Relaxed point defects in MgMo2O7 (P21/c)

Each is one defect in a periodic cell, named by the atoms that it adds and removes. Nearby atoms may have rearranged, and its site needn't be the most stable one. Unless it was free, the lattice is the bulk crystal's, which may come from another functional.

Li in place of one Mg atom (LiMg7Mo16O56, charge +1), loosely relaxed in r2SCAN:
80
Lattice="8.1385 -5.7078 0.0219 8.1385 5.7078 0.0219 1.7517 0 13.6362" pbc="T T T"
O 8.83 -3.551 0.941
O 14.171 -0.606 0.992
O 8.887 2.11 0.951
O 6.039 -0.581 1.061
O 5.904 -3.506 1.215
Mg 7.403 -2.107 1.268
Mg 7.463 3.632 1.262
O 5.996 2.208 1.382
O 8.947 5.037 1.422
O 8.882 -0.692 1.529
O 3.445 0.749 1.555
O 11.516 0.711 1.558
Mo 13.378 0.718 1.829
Mo 1.558 0.845 1.76
Mo 5.271 0.74 1.916
Mo 9.672 0.81 1.883
O 7.385 -2.305 3.349
O 7.605 3.548 3.322
O 9.453 -4.59 3.442
O 11.82 -1.974 3.363
O 13.764 0.605 3.491
O 9.419 1.139 3.537
O 5.58 0.531 3.608
O 11.991 3.279 3.928
Mo 7.809 -2.193 5.005
Mo 11.517 -2.201 5.016
Mo 7.933 3.527 5.013
O 9.617 -2.153 5.283
Li 13.864 0.338 5.336
O 4.089 1.992 5.445
O 9.778 3.491 5.511
O 7.153 -0.732 5.619
Mg 5.665 0.732 5.617
Mo 11.621 3.394 5.556
O 15.44 -0.74 5.696
O 7.056 2.21 5.776
O 12.331 -0.897 5.875
O 7.021 -3.511 5.983
O 12.555 1.77 5.982
O 4.318 -0.863 6.069
O 13.059 1.326 7.266
O 5.616 0.9 7.731
O 11.183 3.341 7.844
O 11.107 -2.33 7.908
Mo 6.578 -3.475 7.999
O 13.936 -1.903 7.979
Mg 12.272 -0.685 7.972
O 2.657 0.606 8.077
O 10.636 0.593 8.123
O 8.426 -3.307 8.246
Mg 4.264 -0.611 8.208
O 5.876 -1.949 8.348
O 8.37 2.319 8.334
Mo 6.468 2.3 8.48
Mo 10.212 -3.587 8.707
Mo 10.17 2.136 8.718
O 14.373 1.167 9.289
O 12.398 -0.705 9.996
O 6.142 2.196 10.134
O 4.273 -0.515 10.186
O 8.574 -0.89 10.331
O 8.726 4.711 10.283
O 10.479 -3.515 10.406
O 10.52 2.214 10.395
Mo 12.762 -0.756 11.69
Mo 16.494 -0.759 11.943
Mo 4.605 -0.654 11.88
Mo 8.321 -0.685 11.992
O 14.599 -0.726 12.038
O 6.43 -0.624 12.205
O 9.043 -4.936 12.347
O 12.063 -2.182 12.365
O 11.987 0.611 12.449
O 9.071 0.814 12.41
O 12.103 3.548 12.446
Mg 10.542 -3.544 12.456
Mg 10.614 2.139 12.468
O 3.783 0.638 12.725
O 9.172 -2.032 12.799
O 9.216 3.644 12.794

Li in place of one Mg atom (LiMg7Mo16O56, atomic moments summing to 0.8 μB), loosely relaxed in r2SCAN:
80
Lattice="8.1385 -5.7078 0.0219 8.1385 5.7078 0.0219 1.7517 0 13.6362" pbc="T T T"
O 8.874 -3.621 0.925
O 8.845 2.077 0.929
O 6.085 -0.608 1.083
O 14.2 -0.618 1.101
O 5.95 -3.523 1.242
Mg 7.451 -2.143 1.277
O 5.957 2.184 1.266
Mg 7.448 3.592 1.276
O 8.954 -0.75 1.407
O 8.971 4.965 1.351
O 3.443 0.7 1.471
O 11.546 0.736 1.521
Mo 1.575 0.76 1.752
Mo 9.69 0.768 1.804
Mo 5.267 0.724 1.867
Mo 13.39 0.731 1.891
O 7.464 -2.273 3.312
O 7.51 3.544 3.298
O 9.468 -4.716 3.437
O 11.785 -1.885 3.409
O 3.664 -1.99 3.463
O 9.425 1.023 3.462
O 5.562 0.641 3.566
O 13.707 0.675 3.568
Mo 7.805 -2.109 5
Mo 7.819 3.624 5
Mo 11.504 -2.129 5.07
Mo 11.52 3.562 5.151
O 9.629 -2.151 5.356
O 9.657 3.61 5.391
O 7.171 -0.6 5.549
O 4.088 2.059 5.489
O 15.308 -0.629 5.628
Li 13.758 0.697 5.563
Mg 5.644 0.756 5.59
O 12.193 2.039 5.606
O 6.982 2.3 5.81
O 6.956 -3.343 5.913
O 4.322 -0.834 5.944
O 12.32 -0.842 5.946
O 5.664 0.797 7.702
O 13.724 0.806 7.755
O 11.075 3.445 7.908
O 11.004 -2.256 7.988
O 5.828 -2.037 8.048
Mg 4.285 -0.711 8.049
Mg 12.371 -0.719 8.032
O 13.908 -2.064 8.119
O 2.805 0.651 8.061
O 10.861 0.659 8.111
O 8.409 -3.67 8.24
O 8.4 2.191 8.294
Mo 6.537 -3.605 8.438
Mo 6.517 2.142 8.511
Mo 10.21 -3.627 8.713
Mo 10.212 2.139 8.707
O 4.387 -0.699 10.067
O 12.5 -0.64 10.077
O 14.436 1.969 10.139
O 6.258 1.923 10.172
O 8.587 -1.007 10.291
O 8.596 4.764 10.316
O 10.446 -3.585 10.422
O 10.498 2.219 10.407
Mo 4.64 -0.748 11.78
Mo 12.759 -0.733 11.783
Mo 8.331 -0.766 11.95
Mo 16.456 -0.747 12
O 6.454 -0.73 12.199
O 14.574 -0.706 12.209
O 9.046 -4.95 12.417
Mg 10.57 -3.589 12.445
O 12.064 -2.199 12.371
O 9.052 0.753 12.352
Mg 10.564 2.125 12.447
O 12.078 3.508 12.416
O 3.812 0.594 12.528
O 11.93 0.596 12.556
O 9.195 -2.078 12.795
O 9.179 3.625 12.792

Li in place of one Mg atom (LiMg15Mo32O112, charge -1), relaxed in r2SCAN:
160
Lattice="8.1385 -11.4156 0.0219 -8.1385 -11.4156 -0.0219 6.3868 0 -13.6143" pbc="T T T"
O 7.112 -20.738 -12.738
O 7.101 -15.035 -12.738
O 7.102 -9.323 -12.741
O 7.106 -3.611 -12.736
O 12.444 -12.054 -12.568
O 4.3 -12.044 -12.559
O 4.301 -6.341 -12.56
O 4.308 -17.748 -12.55
Mg 5.684 -19.27 -12.363
O 4.204 -14.961 -12.385
Mg 5.693 -13.547 -12.396
O 4.205 -9.252 -12.388
O 12.341 -9.251 -12.386
Mg 5.697 -7.841 -12.398
O 4.21 -3.554 -12.382
Mg 5.689 -2.123 -12.38
O 7.192 -17.864 -12.295
O -0.93 -12.154 -12.336
O 7.194 -12.156 -12.311
O 7.198 -6.442 -12.315
O 1.676 -16.392 -12.155
O 1.683 -10.691 -12.16
O 9.812 -16.406 -12.126
O 9.791 -10.693 -12.12
Mo 7.938 -16.359 -11.88
Mo -0.19 -10.651 -11.91
Mo 7.932 -10.651 -11.875
Mo 7.941 -4.941 -11.886
Mo 3.503 -16.409 -11.763
Mo 3.506 -10.702 -11.768
Mo 11.644 -10.708 -11.757
Mo 3.504 -5.001 -11.767
O 5.75 -13.62 -10.373
O 5.751 -7.91 -10.375
O 5.761 -2.193 -10.364
O 5.736 -19.37 -10.341
O -0.459 -10.42 -10.253
O 7.66 -16.111 -10.227
O 1.914 -13.271 -10.219
O 10.04 -13.266 -10.232
O 7.636 -10.415 -10.221
O 1.913 -7.569 -10.218
O 10.042 -7.53 -10.235
O 7.661 -4.708 -10.231
O 3.818 -16.468 -10.069
O 3.812 -10.771 -10.071
O 11.982 -10.779 -10.091
O 3.821 -5.075 -10.074
Mo -2.067 -13.55 -8.679
Mo 6.061 -13.547 -8.674
Mo 6.062 -7.839 -8.676
Mo 6.068 -19.25 -8.641
Mo 1.629 -19.195 -8.591
Mo 1.64 -13.506 -8.558
Mo 9.766 -13.511 -8.569
Mo 1.638 -7.799 -8.557
O -0.219 -13.558 -8.306
O 7.879 -13.552 -8.298
O -0.222 -7.827 -8.312
O 7.878 -7.824 -8.304
O 2.342 -20.691 -8.182
O 2.366 -3.607 -8.159
Li 3.892 -22.083 -8.061
O 2.379 -15.01 -8.13
O -2.731 -12.114 -8.056
O 5.371 -12.091 -8.055
O 2.371 -9.308 -8.131
O 5.365 -6.388 -8.056
O 5.385 -17.776 -8.045
Mg 3.88 -16.404 -8.037
Mg 3.879 -10.689 -8.041
Mg 3.878 -4.972 -8.042
O 5.259 -14.884 -7.879
O 5.265 -9.181 -7.881
O 5.261 -3.477 -7.854
O -2.837 -9.132 -7.818
O 2.474 -17.878 -7.71
O 2.476 -12.179 -7.701
O 10.564 -12.209 -7.703
O 2.478 -6.473 -7.704
O 3.898 -16.344 -5.923
O -4.248 -10.643 -5.904
O 3.905 -10.646 -5.929
O 3.898 -4.944 -5.928
O 1.098 -19.355 -5.74
O 1.12 -13.653 -5.737
O 1.117 -7.939 -5.743
O 1.111 -2.23 -5.726
Mg 2.512 -0.701 -5.654
Mg 2.499 -17.856 -5.611
O 1.007 -16.443 -5.571
Mg 2.499 -12.136 -5.596
O 1.014 -10.736 -5.573
Mg 2.494 -6.43 -5.598
O 1.007 -5.022 -5.573
O 3.994 -19.225 -5.502
O 4.012 -13.515 -5.499
O 9.129 -10.733 -5.548
O 4.006 -7.812 -5.5
O 4.002 -2.109 -5.51
O -1.512 -14.992 -5.334
O 6.618 -14.99 -5.316
O -1.493 -9.294 -5.334
O 6.61 -9.282 -5.312
Mo 4.744 -15.023 -5.078
Mo -3.393 -9.322 -5.123
Mo 4.739 -9.319 -5.078
Mo 4.744 -3.61 -5.099
Mo 0.313 -14.99 -4.955
Mo 0.316 -9.283 -4.956
Mo 0.309 -3.57 -4.954
Mo 8.44 -9.279 -4.933
O 2.56 -17.759 -3.572
O -5.57 -12.057 -3.613
O 2.57 -12.062 -3.567
O 2.571 -6.35 -3.566
O -3.67 -15.254 -3.459
O -1.275 -18.131 -3.386
O 4.469 -15.256 -3.419
O -1.261 -12.427 -3.406
O 6.852 -12.427 -3.358
O 4.461 -9.55 -3.419
O -3.635 -9.538 -3.448
O -1.268 -6.705 -3.401
O 0.609 -20.619 -3.256
O 0.618 -14.924 -3.256
O 0.623 -9.211 -3.255
O 0.614 -3.505 -3.255
Mo 2.878 -17.835 -1.878
Mo -5.257 -12.125 -1.92
Mo 2.875 -12.132 -1.87
Mo 2.879 -6.421 -1.87
Mo -1.554 -12.185 -1.753
Mo -1.556 -17.891 -1.729
Mo 6.579 -12.184 -1.7
Mo -1.555 -6.473 -1.747
O -3.429 -12.142 -1.527
O 4.699 -12.139 -1.491
O -3.432 -6.425 -1.518
O 4.705 -6.431 -1.482
O 2.177 -19.284 -1.259
O -0.817 -16.385 -1.313
O -5.958 -13.574 -1.3
O 2.175 -13.583 -1.252
O -0.818 -10.681 -1.325
O 7.326 -10.677 -1.299
O 2.175 -7.868 -1.253
O -0.814 -4.97 -1.32
Mg 0.689 -20.699 -1.231
Mg 0.688 -14.993 -1.23
Mg 0.687 -9.286 -1.232
Mg 0.693 -3.573 -1.231
O 2.079 -16.497 -1.083
O -6.057 -10.785 -1.129
O 2.076 -10.79 -1.086
O 2.081 -5.079 -1.082
O -0.715 -19.212 -0.878
O -0.724 -13.511 -0.893
O -0.721 -7.8 -0.895
O -0.714 -2.098 -0.886
